Relaxed structures: Fm-3m Tl2PtCl6(100) on P21/c Ag2SiS3(001)

1 cell of Tl2PtCl6(100) on 1 of Ag2SiS3(001), with [01-1] along [100]; the film is strained by −3.6% and −3.9% in the plane and +4.0% along its normal. The learned potential PET-MAD placed the film on the substrate, for up to three pairs of terminations. DFT then relaxed up to 6 Å on each side of the interface, with the rest of the substrate held and the rest of the film rigid, and the same atoms of each slab alone.

The strained slab of Fm-3m Tl2PtCl6(100) alone (24 Cl, 4 Pt and 8 Tl atoms), relaxed in r2SCAN+rVV10:
36
Lattice="6.5875 0 0 0 6.6115 0 0 0 33.6" pbc="T T F"
Cl 5.408 1.498 6.851
Tl 2.117 1.499 7.14
Pt 5.408 1.503 9.18
Cl 3.755 3.129 9.203
Cl 0.442 3.16 9.195
Cl 0.473 6.488 9.207
Cl 3.787 6.457 9.202
Cl 5.408 1.506 11.516
Tl 5.411 4.81 11.732
Tl 2.115 1.505 11.757
Cl 2.117 4.811 11.953
Cl 0.545 3.104 14.28
Cl 3.822 3.235 14.277
Pt 2.117 4.809 14.28
Cl 0.413 6.382 14.281
Cl 3.682 6.521 14.281
Cl 2.116 4.808 16.612
Tl 2.117 1.503 16.799
Tl 5.407 4.811 16.803
Cl 5.412 1.505 16.989
Pt 5.411 1.503 19.322
Cl 3.707 3.076 19.323
Cl 0.388 3.216 19.323
Cl 3.839 6.41 19.322
Cl 0.528 6.541 19.319
Cl 5.41 1.504 21.659
Tl 2.118 1.508 21.89
Tl 5.41 4.811 21.859
Cl 2.114 4.814 22.1
Cl 0.475 3.167 24.422
Cl 3.759 3.174 24.42
Pt 2.113 4.814 24.439
Cl 0.468 6.453 24.419
Cl 3.746 6.463 24.424
Tl 5.415 4.814 26.531
Cl 2.113 4.814 26.777

The interface (16 Ag, 24 Cl, 4 Pt, 24 S, 8 Si and 8 Tl atoms), relaxed in r2SCAN+rVV10:
84
Lattice="6.5875 0 0 0 6.6115 0 0 0 57.6" pbc="T T F"
Ag 1.052 6.537 7.022
S 6.018 1.668 7.099
S 2.569 4.672 7.242
Ag 0.326 3.821 8.029
S 3.085 1.165 8.804
Si 5.247 1.034 8.939
Si 3.2 5.605 9.009
S 5.347 5.491 9.252
Ag 1.731 2.574 10.394
S 5.893 2.005 10.688
S 2.252 4.991 10.783
Ag 0.806 0.223 11.912
Ag 4.195 3.529 11.881
S 2.739 1.676 13.008
S 5.68 5.317 13.06
Ag 3.27 5.88 13.54
S 6.185 2.176 14.5
Si 1.756 2.28 14.76
Si 6.295 4.332 14.797
S 1.866 4.436 15.057
Ag 4.781 0.731 16.017
S 2.371 1.294 16.497
S 5.312 4.935 16.549
Ag 0.658 6.388 17.645
Ag 3.855 3.083 17.676
S 5.789 1.629 18.773
S 2.142 4.6 18.824
Ag 6.32 4.037 19.304
S 2.647 1.13 20.265
Si 4.806 1.026 20.524
Si 2.757 5.585 20.562
S 4.916 5.482 20.821
Ag 1.243 2.574 21.781
S 5.421 2.011 22.261
S 1.774 4.982 22.313
Ag 0.318 0.223 23.441
Ag 3.708 3.529 23.41
S 5.188 5.316 24.518
S 2.249 1.699 24.626
Ag 2.781 5.891 25.008
S 5.703 2.212 26.069
Si 5.792 4.377 26.285
Si 1.268 2.33 26.385
S 1.363 4.509 26.557
Ag 4.094 0.735 27.401
S 4.896 5.069 28.034
S 1.816 1.432 28.203
Ag 3.267 3.359 28.659
Cl 3.055 5.353 30.649
Tl 6.431 5.405 30.902
Cl 4.734 3.659 32.923
Cl 4.732 0.338 33.007
Cl 1.466 3.657 32.978
Pt 3.098 5.302 32.983
Cl 1.474 0.344 33.061
Cl 3.135 5.26 35.309
Tl 3.12 1.979 35.508
Tl 6.415 5.288 35.522
Cl 6.409 1.991 35.708
Cl 4.839 0.282 38.034
Cl 1.528 0.413 38.031
Pt 6.411 1.987 38.034
Cl 4.707 3.56 38.034
Cl 1.388 3.7 38.035
Cl 6.409 1.986 40.365
Tl 3.113 1.989 40.557
Tl 6.411 5.293 40.553
Cl 3.118 5.295 40.743
Cl 1.413 0.254 43.076
Cl 4.681 0.394 43.077
Cl 1.545 3.588 43.076
Cl 4.822 3.719 43.073
Pt 3.117 5.293 43.076
Cl 3.116 5.294 45.413
Tl 3.116 1.989 45.613
Tl 6.411 5.298 45.644
Cl 6.408 1.992 45.854
Cl 4.769 0.346 48.176
Cl 1.465 0.352 48.174
Pt 6.406 1.992 48.193
Cl 1.453 3.641 48.178
Cl 4.762 3.631 48.173
Tl 3.121 1.992 50.285
Cl 6.407 1.992 50.531
